Relaxed surfaces of IrRu2Pt2Au2 (I4/mmm)

Miller indices refer to the conventional cell with roughly a = 2.8 Å, c = 28.1 Å. A slab's termination, or an adsorbate's site, needn't be the most stable one. Unless it was free, the lattice is the bulk crystal's, which may come from another functional.

A (001) slab (2 Au, 1 Ir, 2 Pt and 2 Ru atoms), relaxed in r2SCAN:
7
Lattice="2.7415 0 0 0 2.7415 0 0 0 26.3284" pbc="T T F"
Au 0 0 7.228
Pt 1.371 1.371 9.404
Ru 0 0 11.282
Ir 1.371 1.371 13.164
Ru 0 0 15.047
Pt 1.371 1.371 16.924
Au 0 0 19.101

A (001) slab with F added as an adsorbate (8 Au, 1 F, 4 Ir, 8 Pt and 8 Ru atoms), relaxed in r2SCAN with the first 20 atoms held:
29
Lattice="5.483 0 0 0 5.483 0 0 0 26.3284" pbc="T T F"
Au 0 0 5.978
Au 2.741 0 5.978
Au 0 2.741 5.978
Au 2.741 2.741 5.978
Pt 1.371 1.371 8.154
Pt 4.112 1.371 8.154
Pt 1.371 4.112 8.154
Pt 4.112 4.112 8.154
Ru 0 0 10.032
Ru 2.741 0 10.032
Ru 0 2.741 10.032
Ru 2.741 2.741 10.032
Ir 1.371 1.371 11.914
Ir 4.112 1.371 11.914
Ir 1.371 4.112 11.914
Ir 4.112 4.112 11.914
Ru 0 0 13.797
Ru 2.741 0 13.797
Ru 0 2.741 13.797
Ru 2.741 2.741 13.797
Pt 1.356 1.371 15.676
Pt 4.125 1.371 15.684
Pt 1.366 4.112 15.665
Pt 4.111 4.112 15.663
Au 2.723 0.002 17.814
Au 2.723 2.74 17.814
Au 5.463 0.038 17.863
Au 5.463 2.703 17.863
F 0.044 4.112 19.565

A (001) slab with F added as an adsorbate (8 Au, 1 F, 4 Ir, 8 Pt and 8 Ru atoms), relaxed in r2SCAN with the first 20 atoms held:
29
Lattice="5.483 0 0 0 5.483 0 0 0 26.3284" pbc="T T F"
Au 0 0 5.978
Au 2.741 0 5.978
Au 0 2.741 5.978
Au 2.741 2.741 5.978
Pt 1.371 1.371 8.154
Pt 4.112 1.371 8.154
Pt 1.371 4.112 8.154
Pt 4.112 4.112 8.154
Ru 0 0 10.032
Ru 2.741 0 10.032
Ru 0 2.741 10.032
Ru 2.741 2.741 10.032
Ir 1.371 1.371 11.914
Ir 4.112 1.371 11.914
Ir 1.371 4.112 11.914
Ir 4.112 4.112 11.914
Ru 0 0 13.797
Ru 2.741 0 13.797
Ru 0 2.741 13.797
Ru 2.741 2.741 13.797
Pt 1.366 1.375 15.662
Pt 4.107 1.373 15.665
Pt 1.369 4.117 15.665
Pt 4.118 4.107 15.693
Au 2.804 5.421 17.826
Au 0.056 0.11 17.853
Au 2.632 2.686 17.853
Au 5.321 2.903 17.856
F 0.909 1.832 19.474

A (001) slab with F added as an adsorbate (8 Au, 1 F, 4 Ir, 8 Pt and 8 Ru atoms), relaxed in r2SCAN with the first 20 atoms held:
29
Lattice="5.483 0 0 0 5.483 0 0 0 26.3284" pbc="T T F"
Au 0 0 5.978
Au 2.741 0 5.978
Au 0 2.741 5.978
Au 2.741 2.741 5.978
Pt 1.371 1.371 8.154
Pt 4.112 1.371 8.154
Pt 1.371 4.112 8.154
Pt 4.112 4.112 8.154
Ru 0 0 10.032
Ru 2.741 0 10.032
Ru 0 2.741 10.032
Ru 2.741 2.741 10.032
Ir 1.371 1.371 11.914
Ir 4.112 1.371 11.914
Ir 1.371 4.112 11.914
Ir 4.112 4.112 11.914
Ru 0 0 13.797
Ru 2.741 0 13.797
Ru 0 2.741 13.797
Ru 2.741 2.741 13.797
Pt 1.371 1.371 15.663
Pt 4.112 1.371 15.66
Pt 1.371 4.112 15.66
Pt 4.112 4.112 15.703
Au 2.756 2.756 17.839
Au 5.469 2.756 17.839
Au 2.756 5.469 17.839
Au 5.469 5.469 17.839
F 1.371 1.371 19.381

A (001) slab with F added as an adsorbate (8 Au, 1 F, 4 Ir, 8 Pt and 8 Ru atoms), relaxed in r2SCAN with the first 20 atoms held:
29
Lattice="5.483 0 0 0 5.483 0 0 0 26.3284" pbc="T T F"
Au 0 0 5.978
Au 2.741 0 5.978
Au 0 2.741 5.978
Au 2.741 2.741 5.978
Pt 1.371 1.371 8.154
Pt 4.112 1.371 8.154
Pt 1.371 4.112 8.154
Pt 4.112 4.112 8.154
Ru 0 0 10.032
Ru 2.741 0 10.032
Ru 0 2.741 10.032
Ru 2.741 2.741 10.032
Ir 1.371 1.371 11.914
Ir 4.112 1.371 11.914
Ir 1.371 4.112 11.914
Ir 4.112 4.112 11.914
Ru 0 0 13.797
Ru 2.741 0 13.797
Ru 0 2.741 13.797
Ru 2.741 2.741 13.797
Pt 1.365 1.365 15.672
Pt 4.118 1.365 15.672
Pt 1.365 4.118 15.672
Pt 4.118 4.118 15.672
Au 2.741 0 17.835
Au 0 2.741 17.835
Au 2.741 2.741 17.828
Au 0 0 17.882
F 0 0 19.904
